Relaxed structures from a DFT study of an N vacancy near the interface of Si3N4 on the polar faces of GaN

They can include metastable forms and reference structures, such as a clean host or a free molecule. Learned potentials proposed many of the starting structures, and made any amorphous part.

A periodic cell (Ga150H42N291Si100, charge +2, net moment 1 μB), relaxed in HSE06:
583
Lattice="11.0371 11.4701 0 -11.9201 11.4701 0 -0.2932 -0.2245 23.9293" pbc="T T T"
H -4.248 10.312 0.023
H 7.243 10.299 0.02
N -1.76 12.706 0.443
N 9.718 12.703 0.444
N 0.025 6.629 0.539
N -0.413 18.1 0.536
N -2.3 4.405 0.682
N -2.736 15.876 0.68
N 0.763 3.565 0.832
N 2.167 8.866 0.834
N -0.942 9.647 0.782
N -7.174 11.089 0.775
N 4.303 11.091 0.774
N -4.926 13.438 0.819
N 6.55 13.438 0.822
N -8.081 14.185 0.834
N 3.396 14.186 0.833
N 0.32 15.038 0.83
N -5.788 16.454 0.758
N 5.686 16.453 0.756
N 1.723 20.328 0.831
N -1.384 21.107 0.785
N 3.061 5.776 0.915
N -3.186 7.359 0.923
N -6.218 8.081 0.896
N 5.265 8.081 0.899
N -10.234 11.902 0.865
N 1.243 11.908 0.866
N 2.611 17.248 0.883
N -3.615 18.829 0.925
N -4.065 10.406 1.01
N 7.416 10.403 1.008
Ga -3.18 13.976 1.243
Ga 8.297 13.962 1.239
Ga 1.789 7.038 1.313
Ga -1.363 7.851 1.291
Ga -2.256 10.986 1.306
Ga 9.23 10.969 1.311
Ga -1.785 19.309 1.343
Ga 0.4 1.675 1.351
Ga -0.536 4.861 1.378
Ga -3.644 5.559 1.444
Ga 4.77 6.264 1.411
Ga 0.839 10.192 1.386
Ga -5.396 11.745 1.445
Ga 6.087 11.739 1.44
Ga -8.541 12.37 1.445
Ga 2.937 12.378 1.445
Ga -0.041 13.16 1.354
Ga -6.228 14.646 1.401
Ga 5.243 14.646 1.399
Ga -0.968 16.349 1.407
Ga -4.07 17.033 1.449
Ga 4.307 17.733 1.408
Ga 1.335 18.501 1.36
Ga 0.397 21.649 1.386
Ga 2.583 4.07 1.458
Ga -7.568 9.34 1.487
Ga 3.924 9.345 1.488
Ga 2.137 15.554 1.459
Ga -4.491 8.623 1.555
Ga 7.004 8.616 1.557
N 0.352 1.744 3.337
N -0.514 4.828 3.337
N -1.386 7.858 3.304
N -2.262 10.941 3.296
N 9.218 10.939 3.296
N -0.089 13.215 3.336
N -3.124 13.978 3.268
N 8.357 13.976 3.269
N -0.954 16.305 3.332
N 1.247 18.561 3.349
N -1.816 19.317 3.309
N 2.569 3.998 3.409
N -3.604 5.55 3.375
N 4.819 6.319 3.388
N 1.7 7.095 3.367
N -7.572 9.365 3.409
N 3.908 9.365 3.413
N 0.812 10.123 3.367
N -5.389 11.667 3.402
N 6.091 11.665 3.398
N -8.444 12.419 3.402
N 3.034 12.42 3.402
N -6.268 14.734 3.367
N 5.21 14.734 3.366
N 2.126 15.471 3.404
N -4.044 17.022 3.373
N 4.374 17.788 3.382
N 0.37 21.592 3.362
N -4.478 8.615 3.464
N 7.002 8.614 3.463
Ga -0.054 6.61 3.8
Ga -4.907 13.468 3.948
Ga 6.564 13.465 3.942
Ga 0.812 3.496 3.982
Ga -2.285 4.262 3.962
Ga 3.041 5.793 3.955
Ga -3.147 7.332 3.998
Ga -6.259 8.083 4.05
Ga 2.128 8.883 4.011
Ga -0.952 9.668 3.958
Ga -4.028 10.433 4.001
Ga 7.456 10.428 4.003
Ga 4.345 11.165 4.048
Ga -10.235 11.915 3.972
Ga 1.241 11.934 3.977
Ga -1.831 12.717 3.984
Ga 9.648 12.701 3.986
Ga -8.012 14.197 4.024
Ga 3.456 14.208 4.022
Ga 0.359 14.986 3.993
Ga -2.707 15.741 3.975
Ga -5.808 16.497 4.013
Ga 5.65 16.499 4.014
Ga 2.578 17.277 3.972
Ga -0.495 18.072 4.012
Ga -3.566 18.805 4.012
Ga 1.677 20.33 4.017
Ga -1.391 21.114 3.972
Ga 5.235 8.086 4.053
Ga -7.136 11.156 4.052
N 0.819 3.509 5.945
N -2.269 4.281 5.923
N 3.022 5.795 5.935
N -3.132 7.335 5.948
N -0.944 9.653 5.928
N -4.912 13.455 5.925
N 6.559 13.459 5.921
N 0.367 14.982 5.95
N -2.704 15.746 5.928
N 2.58 17.274 5.941
N -1.393 21.117 5.934
N -1.386 1.225 5.955
N -5.36 5.034 5.958
N -6.256 8.092 5.986
N 5.223 8.095 5.991
N -9.349 8.872 5.966
N 2.125 8.883 5.966
N -4.021 10.411 5.958
N 7.452 10.415 5.957
N -7.134 11.157 5.997
N 4.341 11.166 5.994
N -10.227 11.922 5.952
N 1.245 11.925 5.957
N -1.825 12.699 5.951
N -8.019 14.213 5.977
N 3.459 14.214 5.974
N -5.8 16.497 5.957
N -0.509 18.052 5.959
N -3.578 18.814 5.955
Ga 0.384 1.689 6.628
Ga 2.591 4.01 6.613
Ga -3.611 5.548 6.577
Ga 4.824 6.295 6.602
Ga -4.51 8.641 6.581
Ga 7.012 8.625 6.578
Ga -7.592 9.371 6.612
Ga 3.926 9.394 6.618
Ga -10.67 10.141 6.618
Ga 0.811 10.171 6.636
Ga -2.28 10.949 6.617
Ga 9.215 10.902 6.612
Ga -5.365 11.683 6.599
Ga 6.119 11.678 6.599
Ga -8.47 12.429 6.622
Ga 3.003 12.443 6.622
Ga -0.06 13.21 6.623
Ga 8.3 13.93 6.589
Ga -3.16 13.971 6.584
Ga -6.241 14.708 6.592
Ga 5.225 14.714 6.591
Ga 2.132 15.497 6.598
Ga -0.94 16.26 6.59
Ga -4.027 17.023 6.564
Ga 4.334 17.766 6.599
Ga 1.269 18.552 6.591
Ga -1.816 19.345 6.601
Ga -0.551 4.576 6.663
Ga 1.922 7.143 6.662
Ga -1.529 8.029 6.674
N -2.72 2.499 8.534
N -0.491 4.79 8.542
N -3.602 5.563 8.503
N -6.691 6.287 8.544
N 4.784 6.286 8.543
N 1.715 7.086 8.536
N -4.481 8.625 8.518
N 6.993 8.627 8.519
N -7.587 9.355 8.549
N 3.888 9.354 8.55
N -3.163 13.966 8.534
N -6.254 14.706 8.54
N 5.225 14.705 8.54
N -0.929 16.26 8.54
N -4.043 17.034 8.499
N 1.274 18.557 8.532
N -1.813 19.374 8.549
N 0.387 1.73 8.592
N 2.577 4.017 8.559
N -1.374 7.902 8.554
N -10.665 10.146 8.587
N 0.813 10.146 8.594
N -2.263 10.905 8.57
N 9.213 10.909 8.57
N -5.371 11.662 8.558
N 6.106 11.664 8.557
N -8.475 12.434 8.574
N 3.004 12.434 8.574
N -0.054 13.197 8.593
N 2.135 15.488 8.555
Ga -0.057 6.599 9.143
Ga -3.171 7.344 9.145
Ga -6.253 8.079 9.147
Ga 5.238 8.081 9.149
Ga -2.714 15.771 9.13
Ga -0.497 18.07 9.14
Ga -3.585 18.823 9.124
Ga -1.395 1.221 9.201
Ga -2.3 4.293 9.152
Ga -5.365 5.012 9.165
Ga 3.03 5.78 9.223
Ga -9.347 8.855 9.223
Ga 2.137 8.882 9.246
Ga -4.039 10.4 9.199
Ga 7.443 10.395 9.194
Ga -7.159 11.137 9.181
Ga 4.32 11.145 9.184
Ga -1.835 12.705 9.2
Ga -4.926 13.448 9.191
Ga 6.544 13.446 9.195
Ga -8.014 14.21 9.223
Ga 3.452 14.221 9.219
Ga 0.391 14.987 9.242
Ga -5.786 16.482 9.164
Ga 2.567 17.269 9.202
Ga 0.852 3.495 9.266
Ga -0.929 9.706 9.318
Ga -10.21 11.902 9.286
Ga 1.266 11.922 9.288
Ga -1.375 21.145 9.289
N -0.06 6.631 11.048
N -3.134 7.373 11.043
N -3.577 18.844 11.035
N -1.416 1.241 11.135
N -2.278 4.338 11.059
N -5.336 4.979 11.11
N -6.231 8.042 11.078
N 5.244 8.042 11.079
N -7.198 11.087 11.113
N 4.28 11.086 11.114
N -1.858 12.709 11.134
N -2.721 15.808 11.051
N -5.779 16.45 11.109
N 2.564 17.27 11.144
N -0.502 18.102 11.057
N 0.829 3.527 11.239
N 3.005 5.8 11.151
N -9.333 8.83 11.177
N 2.145 8.829 11.184
N -4.049 10.391 11.162
N 7.428 10.392 11.16
N -4.928 13.43 11.154
N 6.552 13.43 11.155
N -8.024 14.224 11.171
N 3.455 14.223 11.169
N 0.388 14.995 11.235
N -0.927 9.739 11.323
N -10.205 11.892 11.256
N 1.273 11.891 11.257
N -1.368 21.209 11.317
Ga -2.706 2.557 11.708
Ga -0.517 4.864 11.667
Ga -3.613 5.618 11.731
Ga -6.684 6.246 11.713
Ga 4.804 6.247 11.717
Ga -1.389 7.894 11.743
Ga -4.485 8.586 11.715
Ga 7 8.582 11.709
Ga -5.446 11.628 11.722
Ga 6.035 11.625 11.724
Ga -3.147 14.034 11.701
Ga -0.959 16.335 11.656
Ga -4.046 17.09 11.72
Ga -1.83 19.362 11.736
Ga 1.675 7.049 11.827
Ga -7.549 9.276 11.754
Ga 3.936 9.278 11.762
Ga -0.089 13.182 11.849
Ga -6.253 14.682 11.783
Ga 5.222 14.681 11.784
Ga 1.231 18.519 11.819
Ga 0.353 1.702 11.851
Ga 2.611 4.045 11.936
Ga -2.358 11.006 11.884
Ga 9.127 10.995 11.873
Ga -8.433 12.425 11.865
Ga 3.045 12.43 11.865
Ga 2.163 15.521 11.927
Ga -10.55 10.098 12.013
Ga 0.933 10.106 12.024
H 0.215 1.52 13.392
H -8.199 12.575 13.444
H 3.276 12.57 13.444
H -0.228 12.974 13.389
N -2.972 14.417 13.549
N -2.528 2.947 13.553
N -0.678 5.193 13.589
N -3.39 5.766 13.636
N -6.458 6.087 13.604
N 5.016 6.089 13.607
N -1.484 7.807 13.632
N -4.496 8.267 13.596
N 6.981 8.268 13.595
N -5.809 11.483 13.555
N 5.668 11.483 13.555
N -1.122 16.663 13.586
N -3.835 17.237 13.631
N -1.927 19.279 13.629
N 1.396 7.128 13.739
N -7.421 8.669 13.741
N 4.057 8.672 13.743
N 0.955 18.597 13.739
N 2.951 4.274 13.804
N 2.51 15.743 13.8
N -2.889 11.463 13.937
N 8.589 11.464 13.937
N -6.341 14.594 13.874
N 5.137 14.592 13.873
H -0.013 4.529 14.018
N -9.912 9.81 13.957
N 1.563 9.809 13.959
H -0.457 16 14.011
Si -2.32 4.566 14.086
H -7.214 9.601 14.13
H 4.264 9.602 14.134
H -5.371 14.85 14.092
H 6.106 14.848 14.093
Si -2.763 16.038 14.081
Si -3.079 7.408 14.157
Si -5.985 7.596 14.198
Si 5.496 7.598 14.199
Si -3.521 18.878 14.153
Si -0.22 6.83 14.272
Si -0.663 18.3 14.266
Si -7.365 16.108 14.367
Si 4.111 16.108 14.364
H 0.46 2.65 14.471
Si 2.382 8.333 14.486
H -2.151 10.972 14.492
H 9.327 10.97 14.489
H 0.018 14.119 14.467
Si 1.939 19.802 14.483
Si -4.514 11.177 14.626
Si 6.964 11.176 14.625
Si -6.301 12.805 14.596
Si 5.176 12.805 14.597
Si -3.074 13.186 14.716
Si 8.406 13.182 14.719
N 0.558 3.399 15.158
N 0.117 14.866 15.156
Si 2.18 3.906 15.278
Si -10.577 10.594 15.254
Si 0.899 10.594 15.257
N -4.65 12.841 15.291
N 6.828 12.84 15.291
Si 1.738 15.378 15.274
N -10.391 12.271 15.509
N 1.086 12.27 15.509
N -2.266 4.319 15.749
N -0.802 10.644 15.677
N -2.711 15.787 15.745
N -1.242 22.114 15.676
N -8.547 14.209 15.849
N 2.93 14.209 15.846
N -1.367 1.833 15.908
N -5.784 7.642 15.906
N 5.693 7.643 15.907
N -3.01 7.851 15.859
N -4.887 10.169 15.926
N 6.59 10.169 15.926
N -7.254 11.935 15.905
N 4.223 11.934 15.905
N -1.81 13.303 15.907
N -3.453 19.32 15.857
N -0.39 6.779 16.016
N -0.833 18.249 16.013
N -7.216 16.297 16.095
N 4.262 16.297 16.092
Si -0.857 3.455 16.178
N -8.672 8.037 16.169
N 2.806 8.037 16.17
Si -1.3 14.927 16.173
Si -0.09 0.799 16.284
Si -0.533 12.271 16.284
Si -8.892 12.646 16.281
Si 2.585 12.647 16.28
H -2.432 5.102 16.365
N 1.951 5.251 16.405
Si -4.441 8.583 16.44
Si 7.038 8.582 16.439
H -2.876 16.571 16.36
N 1.508 16.721 16.403
Si -1.673 7.577 16.901
Si -7.101 7.924 16.901
Si 4.378 7.925 16.902
N -10.188 10.021 16.892
N 1.289 10.02 16.892
Si -6.203 10.862 16.92
Si 5.275 10.862 16.92
Si -2.115 19.046 16.898
Si -7.385 14.806 16.989
Si 4.093 14.807 16.987
H -5.502 13.518 17.072
H 5.975 13.519 17.072
Si 3.445 5.389 17.208
Si 0.494 5.745 17.157
Si 3.002 16.86 17.206
Si 0.051 17.217 17.155
Si -0.363 10.192 17.297
Si -0.802 21.661 17.296
N -7.231 9.574 17.521
N 4.246 9.574 17.521
N -0.406 4.21 17.618
Si -8.965 9.16 17.597
Si 2.513 9.161 17.598
N -0.849 15.68 17.614
N -6.231 13.818 17.723
N 5.245 13.819 17.721
H -4.667 6.044 17.845
H -5.11 17.518 17.845
N -1.174 8.908 17.937
N -9.326 12.822 17.926
N 2.15 12.823 17.924
N -1.617 20.378 17.934
N -0.139 0.308 18.002
N -0.582 11.778 18.003
N -2.077 6.425 18.091
N 4.062 6.696 18.103
N -2.519 17.896 18.09
N 3.622 18.165 18.101
N 3.5 3.999 18.207
N -4.394 8.763 18.152
N 7.083 8.764 18.152
N -5.072 11.584 18.175
N 6.403 11.585 18.174
N 3.058 15.47 18.205
H -9.872 12.081 18.336
H 1.602 12.083 18.334
N 0.604 6.744 18.588
N 0.162 18.214 18.586
H -3.176 13.61 18.674
H 8.298 13.612 18.69
Si -3.547 5.987 18.799
Si -3.989 17.459 18.798
Si -4.108 10.356 18.878
Si 7.369 10.357 18.877
Si -9.242 14.193 18.941
Si 2.235 14.195 18.938
N -1.822 2.205 19.121
Si -1.412 3.886 19.054
N -2.266 13.675 19.119
Si -1.855 15.357 19.05
Si -6.014 12.741 19.154
Si 5.46 12.741 19.152
N -3.118 4.423 19.344
N -9.365 8.843 19.331
N 2.112 8.843 19.332
N -3.562 15.893 19.34
Si -1.11 0.679 19.415
Si -0.909 6.51 19.375
Si -1.553 12.151 19.417
Si -1.351 17.98 19.375
N -2.498 10.668 19.497
N 8.979 10.669 19.496
Si -1.367 9.294 19.637
Si -1.81 20.763 19.634
Si -4.976 8.119 19.715
Si 6.504 8.12 19.716
Si 4.28 6.274 19.823
Si 3.835 17.744 19.821
Si 1.607 7.263 19.931
Si 1.163 18.732 19.933
N 1.306 3.026 19.969
N -6.935 11.396 19.956
N 4.539 11.395 19.955
N 0.865 14.497 19.968
N -0.543 4.976 20.081
N -8.101 13.756 20.124
N 3.38 13.755 20.116
N -0.986 16.445 20.077
N -3.98 6.855 20.249
N -6.492 16.37 20.181
N 4.988 16.369 20.18
N -4.421 18.326 20.249
N 2.566 5.857 20.271
N -1.58 7.77 20.319
N -6.581 7.921 20.269
N 4.897 7.921 20.27
N -4.834 9.746 20.317
N 6.642 9.749 20.316
N 2.124 17.328 20.269
N -2.023 19.241 20.317
Si -4.368 4.041 20.433
N -5.52 13.945 20.366
N 5.959 13.944 20.365
Si -4.808 15.512 20.435
N -9.776 11.784 20.503
N 1.7 11.785 20.503
Si 1.134 4.655 20.607
N -0.024 9.884 20.59
Si -9.757 10.058 20.571
Si 1.721 10.06 20.573
Si 0.688 16.126 20.609
N -0.465 21.356 20.582
Si -6.692 9.733 20.799
Si 4.786 9.734 20.798
Si -8.143 12.194 20.799
Si 3.334 12.196 20.797
Si -7.021 14.828 20.756
Si 4.457 14.828 20.754
Si 1.136 1.595 21.049
Si 0.693 13.068 21.049
N -0.484 0.932 21.137
H -0.38 10.699 21.101
N -0.927 12.402 21.136
H -0.823 22.165 21.102
Si -2.789 7.37 21.464
N 0.697 7.36 21.549
H 0.153 8.221 21.497
Si -3.228 18.84 21.466
N 0.255 18.83 21.547
H -0.291 19.689 21.494
N -8.334 9.884 21.666
N 3.142 9.881 21.67
Si -4.213 10.084 21.914
Si 7.265 10.085 21.912
N 7.932 11.744 22.149
N -4.116 4.297 22.174
N -3.545 11.74 22.154
N -4.556 15.769 22.174
N 0.779 4.826 22.323
N -3.278 8.732 22.332
N 8.2 8.736 22.326
N 0.335 16.297 22.32
N -1.935 6.022 22.364
N -5.943 10.139 22.402
N 5.534 10.143 22.401
N -7.402 15.099 22.415
N 4.075 15.099 22.412
N -2.375 17.493 22.36
Si -1.669 1.251 22.493
N 1.676 2.295 22.538
N -1.356 3.029 22.527
H -4.352 12.287 22.472
H 7.125 12.294 22.459
N -7.843 12.403 22.476
N 3.632 12.404 22.474
Si -2.111 12.726 22.494
N 1.233 13.767 22.538
N -1.799 14.499 22.523
H -5.989 6.119 22.561
H 5.487 6.117 22.565
Si -0.171 6.227 22.619
Si -0.609 17.702 22.635
Si -2.512 4.39 22.827
Si -2.949 15.864 22.831
Si -7.422 10.822 22.95
Si 4.055 10.825 22.948
Si -6.131 16.189 22.931
Si 5.341 16.189 22.929
Si 0.381 3.345 23.032
Si -8.49 13.87 23.038
Si 2.983 13.872 23.038
Si -0.062 14.82 23.035
H 1.934 8.659 23.743
H -1.3 9.421 23.691
H 1.485 20.104 23.74
H -1.748 20.864 23.695
H -3.544 7.298 23.843
H -6.47 7.912 23.807
H 5.016 7.913 23.81
H -3.957 18.768 23.845
